Relaxed surfaces of AcS (Fm-3m)

Miller indices refer to the conventional cell with roughly a = 6.1 Å. A slab's termination, or an adsorbate's site, needn't be the most stable one. Unless it was free, the lattice is the bulk crystal's, which may come from another functional.

A (100) slab (5 Ac and 5 S atoms), relaxed in r2SCAN:
10
Lattice="4.3126 0 0 0 4.3126 0 0 0 27.9979" pbc="T T F"
S 2.156 2.156 7.769
Ac 0 0 8.068
Ac 2.156 2.156 10.913
S 0 0 10.99
Ac 0 0 13.999
S 2.156 2.156 13.999
S 0 0 17.008
Ac 2.156 2.156 17.085
Ac 0 0 19.93
S 2.156 2.156 20.229

A (511) slab (26 Ac and 26 S atoms), relaxed in r2SCAN:
52
Lattice="4.3126 0 0 0 22.4089 0 0 0 31.0586" pbc="T T F"
Ac 0 0.157 8.125
S 2.156 2.263 8.401
S 0 13.54 8.608
Ac 2.156 15.374 9.098
Ac 0 4.164 9.295
S 0 17.476 9.545
S 2.156 6.278 9.601
Ac 2.156 19.526 10.224
Ac 0 8.219 10.447
S 2.156 10.299 10.828
S 0 21.579 10.869
Ac 0 12.377 11.301
Ac 2.156 1.262 11.388
S 2.156 14.51 11.916
S 0 3.323 12.107
Ac 2.156 5.414 12.64
Ac 0 16.653 12.555
S 2.156 18.711 13.135
S 0 7.462 13.275
Ac 0 20.745 13.731
Ac 2.156 9.526 13.828
S 0 11.635 14.276
S 2.156 0.413 14.373
Ac 2.156 13.708 14.89
Ac 0 2.501 15.003
S 0 15.765 15.483
S 2.156 4.569 15.576
Ac 2.156 17.833 16.055
Ac 0 6.626 16.169
S 0 19.921 16.685
S 2.156 8.699 16.782
Ac 0 10.808 17.231
Ac 2.156 21.998 17.328
S 2.156 12.872 17.784
S 0 1.623 17.923
Ac 0 14.92 18.419
Ac 2.156 3.681 18.503
S 2.156 17.011 18.952
S 0 5.824 19.143
Ac 0 19.072 19.67
Ac 2.156 7.957 19.758
S 0 10.035 20.231
S 2.156 21.164 20.189
Ac 2.156 12.115 20.611
Ac 0 0.808 20.835
S 2.156 2.858 21.514
S 0 14.056 21.457
Ac 2.156 16.17 21.764
Ac 0 4.96 21.961
S 2.156 6.794 22.451
S 0 18.071 22.658
Ac 2.156 20.177 22.933

A (511) slab (13 Ac and 13 S atoms), relaxed in r2SCAN with the first 10 atoms held:
26
Lattice="4.3126 0 0 -2.1563 11.2045 0 0 0 30.4718" pbc="T T F"
Ac 2.156 5.395 12.595
S 0 7.47 13.182
Ac 2.156 9.545 13.769
S 2.156 0.415 14.356
Ac 0 2.49 14.942
S 2.156 4.565 15.529
Ac 0 6.64 16.116
S 2.156 8.715 16.703
Ac 0 10.789 17.29
S 0 1.66 17.877
Ac 0 0.075 8.117
S 2.157 2.184 8.357
Ac 0.001 4.098 9.227
S 2.157 6.196 9.587
Ac 0 8.243 10.223
S 2.156 10.31 10.88
Ac 2.156 1.224 11.361
S 0 3.307 12.054
Ac 2.156 3.697 18.468
S 0 5.819 19.087
Ac 2.156 7.94 19.707
S -0.001 9.987 20.274
Ac 0 0.844 20.666
S 2.156 2.81 21.508
Ac 0 4.95 21.899
S 2.156 6.77 22.411

A (210) slab (11 Ac and 11 S atoms), relaxed in r2SCAN:
22
Lattice="6.0989 0 0 -3.0495 6.8188 0 0 0 29.4376" pbc="T T F"
S 3.049 0.061 7.857
Ac 0 0.012 8.031
S 0 2.658 9.223
Ac 3.049 2.662 9.342
Ac 0 5.41 10.563
S 3.049 5.469 10.612
S 3.049 1.344 11.994
Ac 0 1.353 11.988
Ac 3.049 4.099 13.315
S 0 4.079 13.369
S 0 0 14.719
Ac 3.049 0 14.719
Ac 0 2.72 16.122
S 3.049 2.74 16.068
S 0 5.475 17.444
Ac 3.049 5.465 17.45
S 0 1.35 18.826
Ac 3.049 1.409 18.875
Ac 0 4.157 20.095
S 3.049 4.161 20.214
Ac 3.049 6.807 21.407
S 0 6.757 21.58

A (111) slab (4 Ac and 4 S atoms), relaxed in r2SCAN with the first 4 atoms held:
8
Lattice="4.3126 0 0 -2.1563 3.7348 0 0 0 28.1243" pbc="T T F"
S 2.156 1.245 11.421
Ac 0 2.49 13.182
S 0 0 14.942
Ac 2.156 1.245 16.703
S 0 2.49 8.083
Ac 0 0 9.42
S 0 2.49 18.418
Ac 0 0 20.228
